Relaxed crystal structures

SeF6 (R-3), relaxed in HSE06+D3:
{"group": "R-3", "cell": {"a": 5.102, "c": 13.655}, "sites": [["Se", "3a", 0, 0, 0], ["F", "18f", 0.0177, 0.2787, 0.0715]]}

WSe7F48 (R-3), relaxed in HSE06+D3:
{"group": "R-3", "cell": {"a": 10.198, "c": 27.446}, "sites": [["W", "3a", 0, 0, 0], ["Se", "3b", 0, 0, 0.5], ["Se", "9d", 0.5, 0, 0.5], ["Se", "9e", 0.5, 0, 0], ["F", "18f", 0.0064, 0.3671, 0.0351], ["F", "18f", 0.0072, 0.3675, 0.535], ["F", "18f", 0.0103, 0.859, 0.0385], ["F", "18f", 0.0098, 0.87, 0.5356], ["F", "18f", 0.029, 0.8272, 0.8692], ["F", "18f", 0.0294, 0.8289, 0.3689], ["F", "18f", 0.0363, 0.1947, 0.7975], ["F", "18f", 0.0358, 0.1959, 0.2973]]}

NbSe7F48 (R-3), relaxed in HSE06+D3:
{"group": "R-3", "cell": {"a": 10.224, "c": 27.593}, "sites": [["Nb", "3a", 0, 0, 0], ["Se", "3b", 0, 0, 0.5], ["Se", "9d", 0.5, 0, 0.5], ["Se", "9e", 0.5, 0, 0], ["F", "18f", 0.0048, 0.3667, 0.035], ["F", "18f", 0.0064, 0.367, 0.5345], ["F", "18f", 0.0099, 0.8704, 0.5354], ["F", "18f", 0.0111, 0.855, 0.0396], ["F", "18f", 0.03, 0.8282, 0.8691], ["F", "18f", 0.0304, 0.8307, 0.3686], ["F", "18f", 0.0352, 0.1972, 0.2975], ["F", "18f", 0.0367, 0.1953, 0.7976]]}

VSe7F48 (R-3), relaxed in HSE06+D3:
{"group": "R-3", "cell": {"a": 10.192, "c": 27.411}, "sites": [["V", "3a", 0, 0, 0], ["Se", "3b", 0, 0, 0.5], ["Se", "9d", 0.5, 0, 0.5], ["Se", "9e", 0.5, 0, 0], ["F", "18f", 0.0074, 0.3679, 0.0353], ["F", "18f", 0.0072, 0.3677, 0.5352], ["F", "18f", 0.0085, 0.8635, 0.0371], ["F", "18f", 0.0093, 0.8696, 0.5356], ["F", "18f", 0.0287, 0.8263, 0.8693], ["F", "18f", 0.0285, 0.8273, 0.369], ["F", "18f", 0.036, 0.1941, 0.7977], ["F", "18f", 0.0359, 0.1951, 0.2974]]}

NbSe7F48 (R-3), relaxed in r2SCAN:
{"group": "R-3", "cell": {"a": 10.058, "c": 27.616}, "sites": [["Nb", "3a", 0, 0, 0], ["Se", "3b", 0, 0, 0.5], ["Se", "9d", 0.5, 0, 0.5], ["Se", "9e", 0.5, 0, 0], ["F", "18f", 0.0037, 0.3623, 0.5348], ["F", "18f", 0.0037, 0.3628, 0.0352], ["F", "18f", 0.0055, 0.8485, 0.0398], ["F", "18f", 0.0065, 0.8653, 0.5357], ["F", "18f", 0.028, 0.8307, 0.8694], ["F", "18f", 0.0278, 0.832, 0.3689], ["F", "18f", 0.0319, 0.1931, 0.7974], ["F", "18f", 0.0316, 0.1945, 0.2972]]}

MoSe7F48 (R-3), relaxed in HSE06+D3:
{"group": "R-3", "cell": {"a": 10.19, "c": 27.427}, "sites": [["Mo", "3a", 0, 0, 0], ["Se", "3b", 0, 0, 0.5], ["Se", "9d", 0.5, 0, 0.5], ["Se", "9e", 0.5, 0, 0], ["F", "18f", 0.0065, 0.3669, 0.0351], ["F", "18f", 0.0068, 0.3671, 0.535], ["F", "18f", 0.0105, 0.8602, 0.0383], ["F", "18f", 0.0097, 0.8698, 0.5356], ["F", "18f", 0.0291, 0.8274, 0.8693], ["F", "18f", 0.0294, 0.8288, 0.369], ["F", "18f", 0.036, 0.1946, 0.7975], ["F", "18f", 0.0358, 0.1956, 0.2973]]}

TaSe7F48 (R-3), relaxed in HSE06+D3:
{"group": "R-3", "cell": {"a": 10.23, "c": 27.609}, "sites": [["Ta", "3a", 0, 0, 0], ["Se", "3b", 0, 0, 0.5], ["Se", "9d", 0.5, 0, 0.5], ["Se", "9e", 0.5, 0, 0], ["F", "18f", 0.0046, 0.3668, 0.035], ["F", "18f", 0.0066, 0.3672, 0.5345], ["F", "18f", 0.0098, 0.8704, 0.5354], ["F", "18f", 0.011, 0.8543, 0.0398], ["F", "18f", 0.03, 0.8281, 0.8691], ["F", "18f", 0.0305, 0.8308, 0.3686], ["F", "18f", 0.0351, 0.1974, 0.2975], ["F", "18f", 0.0369, 0.1953, 0.7976]]}

(SF6)(SeF6)7 (R-3), relaxed in HSE06+D3:
{"group": "R-3", "cell": {"a": 10.182, "c": 27.231}, "sites": [["Se", "3a", 0, 0, 0], ["Se", "9d", 0.5, 0, 0.5], ["Se", "9e", 0.5, 0, 0], ["S", "3b", 0, 0, 0.5], ["F", "18f", 0.0084, 0.1293, 0.5332], ["F", "18f", 0.0082, 0.6394, 0.0358], ["F", "18f", 0.0092, 0.1398, 0.0359], ["F", "18f", 0.0103, 0.6405, 0.5357], ["F", "18f", 0.0275, 0.203, 0.3694], ["F", "18f", 0.0266, 0.2036, 0.8693], ["F", "18f", 0.0356, 0.8424, 0.2977], ["F", "18f", 0.0369, 0.8441, 0.7975]]}

CrSe7F48 (R-3), relaxed in HSE06+D3:
{"group": "R-3", "cell": {"a": 10.171, "c": 27.301}, "sites": [["Cr", "3a", 0, 0, 0], ["Se", "3b", 0, 0, 0.5], ["Se", "9d", 0.5, 0, 0.5], ["Se", "9e", 0.5, 0, 0], ["F", "18f", 0.0068, 0.3672, 0.5353], ["F", "18f", 0.0083, 0.3674, 0.0351], ["F", "18f", 0.0103, 0.8683, 0.0362], ["F", "18f", 0.0101, 0.8698, 0.5358], ["F", "18f", 0.0284, 0.8268, 0.3693], ["F", "18f", 0.0286, 0.8265, 0.8695], ["F", "18f", 0.0354, 0.1937, 0.7976], ["F", "18f", 0.0368, 0.1942, 0.2971]]}
